Relaxed structures: Pb4GaTaO8

Hydrostatic pressure was applied to Pb4GaTaO8. The atoms and the lattice relaxed at each pressure.

Pb4GaTaO8 (Cmmm), at 2 GPa, relaxed in r2SCAN (VASP):
{"group": "Cmmm", "cell": {"a": 5.547, "b": 12.905, "c": 5.541}, "sites": [["Ga", "2a", 0, 0, 0], ["O", "4i", 0, 0.1583, 0], ["O", "4j", 0, 0.3434, 0.5], ["O", "8o", 0.2474, 0, 0.252], ["Pb", "4i", 0, 0.3445, 0], ["Pb", "4j", 0, 0.1472, 0.5], ["Ta", "2c", 0, 0.5, 0.5]]}

Pb4GaTaO8 (Cmmm), at 2 GPa, relaxed in PBEsol (VASP):
{"group": "Cmmm", "cell": {"a": 5.524, "b": 12.831, "c": 5.521}, "sites": [["Ga", "2a", 0, 0, 0], ["O", "4i", 0, 0.1593, 0], ["O", "4j", 0, 0.3424, 0.5], ["O", "8o", 0.2475, 0, 0.2514], ["Pb", "4i", 0, 0.345, 0], ["Pb", "4j", 0, 0.1477, 0.5], ["Ta", "2c", 0, 0.5, 0.5]]}

Pb4GaTaO8 (Cmmm), at 4 GPa, relaxed in r2SCAN (VASP):
{"group": "Cmmm", "cell": {"a": 5.522, "b": 12.85, "c": 5.517}, "sites": [["Ga", "2a", 0, 0, 0], ["O", "4i", 0, 0.1587, 0], ["O", "4j", 0, 0.3428, 0.5], ["O", "8o", 0.2473, 0, 0.2516], ["Pb", "4i", 0, 0.3446, 0], ["Pb", "4j", 0, 0.1477, 0.5], ["Ta", "2c", 0, 0.5, 0.5]]}

Pb4GaTaO8 (Cmmm), at 4 GPa, relaxed in PBEsol (VASP):
{"group": "Cmmm", "cell": {"a": 5.5, "b": 12.779, "c": 5.496}, "sites": [["Ga", "2a", 0, 0, 0], ["O", "4i", 0, 0.1596, 0], ["O", "4j", 0, 0.3419, 0.5], ["O", "8o", 0.2473, 0, 0.251], ["Pb", "4i", 0, 0.3451, 0], ["Pb", "4j", 0, 0.148, 0.5], ["Ta", "2c", 0, 0.5, 0.5]]}

Pb4GaTaO8 (Cmmm), at 6 GPa, relaxed in r2SCAN (VASP):
{"group": "Cmmm", "cell": {"a": 5.499, "b": 12.798, "c": 5.494}, "sites": [["Ga", "2a", 0, 0, 0], ["O", "4i", 0, 0.159, 0], ["O", "4j", 0, 0.3423, 0.5], ["O", "8o", 0.2471, 0, 0.2512], ["Pb", "4i", 0, 0.3447, 0], ["Pb", "4j", 0, 0.1481, 0.5], ["Ta", "2c", 0, 0.5, 0.5]]}

Pb4GaTaO8 (Cmmm), at 6 GPa, relaxed in PBEsol (VASP):
{"group": "Cmmm", "cell": {"a": 5.477, "b": 12.73, "c": 5.473}, "sites": [["Ga", "2a", 0, 0, 0], ["O", "4i", 0, 0.1598, 0], ["O", "4j", 0, 0.3415, 0.5], ["O", "8o", 0.2471, 0, 0.2506], ["Pb", "4i", 0, 0.3452, 0], ["Pb", "4j", 0, 0.1484, 0.5], ["Ta", "2c", 0, 0.5, 0.5]]}
